Relaxed structures: FrRbMnF6

Films of FrRbMnF6 with (110) faces were cut to different thicknesses. Each has the bulk's composition, and bare surfaces. The in-plane lattice was held at the bulk's, and all atoms relaxed.

FrRbMnF6 (F-43m), spin-polarized, relaxed in PBEsol:
{"group": "F-43m", "cell": {"a": 8.844}, "sites": [["F", "24g", 0.045, 0.25, 0.25], ["Fr", "4a", 0, 0, 0], ["Mn", "4c", 0.25, 0.25, 0.25], ["Rb", "4b", 0, 0, 0.5]]}

The (110) surface of FrRbMnF6 (F-43m), 6.3 Å film, spin-polarized, relaxed in HSE06:
18
Lattice="9.0196 0 0 0 6.3778 0 0 0 18.6904" pbc="T T F"
F 6.96 1.31 6.76
F 6.96 5.068 6.76
Fr 4.536 3.189 7.452
F 5.007 0 7.79
Mn 6.815 0 7.974
F 8.596 0 8.214
Rb 8.694 3.189 8.175
F 6.657 1.273 9.271
F 6.657 5.105 9.271
F 2.147 1.916 9.419
F 2.147 4.462 9.419
Rb 4.184 0 10.516
F 4.086 3.189 10.476
Mn 2.305 3.189 10.717
F 0.498 3.189 10.901
Fr 0.027 0 11.239
F 2.45 1.879 11.931
F 2.45 4.499 11.931

The (110) surface of FrRbMnF6 (F-43m), 6.3 Å film, spin-polarized, relaxed in PBEsol:
18
Lattice="8.844 0 0 0 6.2537 0 0 0 18.6904" pbc="T T F"
F 6.81 1.315 6.757
F 6.81 4.939 6.757
Fr 4.44 3.127 7.515
F 4.866 0 7.814
Mn 6.681 0 7.977
F 8.474 0 8.193
Rb 8.54 3.127 8.17
F 6.539 1.278 9.285
F 6.539 4.976 9.285
F 2.117 1.849 9.406
F 2.117 4.405 9.406
Rb 4.118 0 10.521
F 4.052 3.127 10.497
Mn 2.259 3.127 10.713
F 0.444 3.127 10.876
Fr 0.018 0 11.176
F 2.388 1.812 11.933
F 2.388 4.442 11.933

The (110) surface of FrRbMnF6 (F-43m), 6.3 Å film, spin-polarized, relaxed in r2SCAN:
18
Lattice="8.88 0 0 0 6.2791 0 0 0 18.6904" pbc="T T F"
F 6.855 1.312 6.747
F 6.855 4.967 6.747
Fr 4.446 3.14 7.469
F 4.896 0 7.784
Mn 6.71 0 7.966
F 8.499 0 8.207
Rb 8.577 3.14 8.177
F 6.55 1.279 9.269
F 6.55 5.001 9.269
F 2.11 1.861 9.421
F 2.11 4.418 9.421
Rb 4.137 0 10.513
F 4.059 3.14 10.484
Mn 2.27 3.14 10.725
F 0.457 3.14 10.907
Fr 0.006 0 11.221
F 2.415 1.828 11.943
F 2.415 4.451 11.943

The (110) surface of FrRbMnF6 (F-43m), 9.4 Å film, spin-polarized, relaxed in HSE06:
27
Lattice="9.0196 0 0 0 6.3778 0 0 0 21.8171" pbc="T T F"
F 6.805 1.314 6.611
F 6.805 5.064 6.611
Fr 4.504 3.189 7.619
F 4.963 0 7.834
Mn 6.77 0 7.823
F 8.573 0 7.895
Rb 8.647 3.189 8.064
F 6.738 1.285 9.125
F 6.738 5.093 9.125
F 2.323 1.921 9.621
F 2.323 4.457 9.621
Fr 0.096 0 10.909
Rb 4.623 0 10.909
F 0.508 3.189 10.909
Mn 2.33 3.189 10.909
F 4.126 3.189 10.909
F 2.323 1.921 12.196
F 2.323 4.457 12.196
F 6.738 1.285 12.692
F 6.738 5.093 12.692
Rb 8.647 3.189 13.753
F 8.573 0 13.923
F 4.963 0 13.983
Mn 6.77 0 13.994
Fr 4.504 3.189 14.198
F 6.805 1.314 15.206
F 6.805 5.064 15.206

The (110) surface of FrRbMnF6 (F-43m), 9.4 Å film, spin-polarized, relaxed in PBEsol:
27
Lattice="8.844 0 0 0 6.2537 0 0 0 21.8171" pbc="T T F"
F 6.68 1.319 6.64
F 6.68 4.935 6.64
Fr 4.431 3.127 7.688
F 4.825 0 7.865
Mn 6.639 0 7.856
F 8.449 0 7.927
Rb 8.503 3.127 8.094
F 6.599 1.29 9.166
F 6.599 4.964 9.166
F 2.27 1.853 9.619
F 2.27 4.401 9.619
Fr 0.068 0 10.909
Rb 4.519 0 10.909
F 0.451 3.127 10.909
Mn 2.279 3.127 10.909
F 4.082 3.127 10.909
F 2.27 1.853 12.198
F 2.27 4.401 12.198
F 6.599 1.29 12.651
F 6.599 4.964 12.651
Rb 8.503 3.127 13.723
F 8.449 0 13.89
F 4.825 0 13.952
Mn 6.639 0 13.962
Fr 4.431 3.127 14.129
F 6.68 1.319 15.177
F 6.68 4.935 15.177

The (110) surface of FrRbMnF6 (F-43m), 9.4 Å film, spin-polarized, relaxed in r2SCAN:
27
Lattice="8.88 0 0 0 6.2791 0 0 0 21.8171" pbc="T T F"
F 6.708 1.316 6.629
F 6.708 4.963 6.629
Fr 4.428 3.14 7.652
Mn 6.663 0 7.847
F 4.849 0 7.855
F 8.474 0 7.917
Rb 8.544 3.14 8.085
F 6.622 1.289 9.155
F 6.622 4.99 9.155
F 2.286 1.865 9.62
F 2.286 4.414 9.62
Fr 0.079 0 10.909
Rb 4.535 0 10.909
F 0.467 3.14 10.909
Mn 2.295 3.14 10.909
F 4.098 3.14 10.909
F 2.286 1.865 12.197
F 2.286 4.414 12.197
F 6.622 1.289 12.662
F 6.622 4.99 12.662
Rb 8.544 3.14 13.733
F 8.474 0 13.9
F 4.849 0 13.962
Mn 6.663 0 13.971
Fr 4.428 3.14 14.165
F 6.708 1.316 15.188
F 6.708 4.963 15.188

The (110) surface of FrRbMnF6 (F-43m), 12.5 Å film, spin-polarized, relaxed in HSE06:
36
Lattice="9.0196 0 0 0 6.3778 0 0 0 24.9437" pbc="T T F"
F 6.821 1.312 6.663
F 6.821 5.066 6.663
Fr 4.476 3.189 7.505
F 4.95 0 7.844
Mn 6.759 0 7.879
F 8.556 0 7.994
Rb 8.633 3.189 8.107
F 6.695 1.281 9.181
F 6.695 5.097 9.181
F 2.219 1.923 9.478
F 2.219 4.455 9.478
F 4.107 3.189 10.653
Rb 4.557 0 10.836
Mn 2.309 3.189 10.762
F 0.501 3.189 10.9
Fr 0.069 0 11.02
F 2.396 1.908 12.034
F 2.396 4.47 12.034
F 6.905 1.281 12.909
F 6.905 5.097 12.909
Fr 4.579 3.189 13.924
F 5.011 0 14.043
Rb 0.047 3.189 14.108
Mn 6.819 0 14.182
F 8.617 0 14.291
F 6.728 1.266 15.466
F 6.728 5.112 15.466
F 2.185 1.908 15.763
F 2.185 4.47 15.763
Rb 4.123 0 16.836
F 4.046 3.189 16.95
F 0.44 3.189 17.099
Mn 2.249 3.189 17.065
Fr 8.986 0 17.439
F 2.311 1.877 18.28
F 2.311 4.501 18.28

The (110) surface of FrRbMnF6 (F-43m), 12.5 Å film, spin-polarized, relaxed in PBEsol:
36
Lattice="8.844 0 0 0 6.2537 0 0 0 24.9437" pbc="T T F"
F 6.692 1.316 6.697
F 6.692 4.938 6.697
Fr 4.403 3.127 7.605
F 4.812 0 7.886
Mn 6.628 0 7.917
F 8.432 0 8.028
Rb 8.488 3.127 8.142
F 6.56 1.287 9.226
F 6.56 4.967 9.226
F 2.191 1.855 9.51
F 2.191 4.399 9.51
F 4.068 3.127 10.715
Mn 2.261 3.127 10.799
Rb 4.477 0 10.86
F 0.445 3.127 10.905
Fr 0.049 0 11.016
F 2.324 1.84 12.075
F 2.324 4.413 12.075
F 6.746 1.286 12.868
F 6.746 4.967 12.868
Fr 4.471 3.127 13.928
F 4.867 0 14.039
Mn 6.683 0 14.145
Rb 0.055 3.127 14.083
F 8.49 0 14.228
F 6.613 1.272 15.433
F 6.613 4.982 15.433
F 2.138 1.84 15.718
F 2.138 4.414 15.718
Rb 4.066 0 16.802
F 4.01 3.127 16.915
Mn 2.206 3.127 17.026
F 0.39 3.127 17.058
Fr 8.825 0 17.339
F 2.27 1.811 18.247
F 2.27 4.442 18.247

The (110) surface of FrRbMnF6 (F-43m), 12.5 Å film, spin-polarized, relaxed in r2SCAN:
36
Lattice="8.88 0 0 0 6.2791 0 0 0 24.9437" pbc="T T F"
F 6.724 1.313 6.685
F 6.724 4.966 6.685
Fr 4.401 3.14 7.561
F 4.839 0 7.874
Mn 6.655 0 7.907
F 8.46 0 8.019
Rb 8.531 3.14 8.133
F 6.583 1.287 9.214
F 6.583 4.992 9.214
F 2.19 1.867 9.505
F 2.19 4.412 9.505
F 4.078 3.14 10.69
Mn 2.272 3.14 10.791
Rb 4.485 0 10.857
F 0.456 3.14 10.917
Fr 0.055 0 11.022
F 2.347 1.853 12.066
F 2.347 4.426 12.066
F 6.787 1.287 12.878
F 6.787 4.993 12.878
Fr 4.495 3.14 13.921
F 4.896 0 14.027
Rb 0.045 3.14 14.087
Mn 6.712 0 14.152
F 8.518 0 14.254
F 6.63 1.272 15.438
F 6.63 5.007 15.438
F 2.143 1.853 15.729
F 2.143 4.427 15.729
Rb 4.091 0 16.811
F 4.02 3.14 16.925
Mn 2.215 3.14 17.037
F 0.399 3.14 17.07
Fr 8.841 0 17.382
F 2.284 1.826 18.259
F 2.284 4.453 18.259
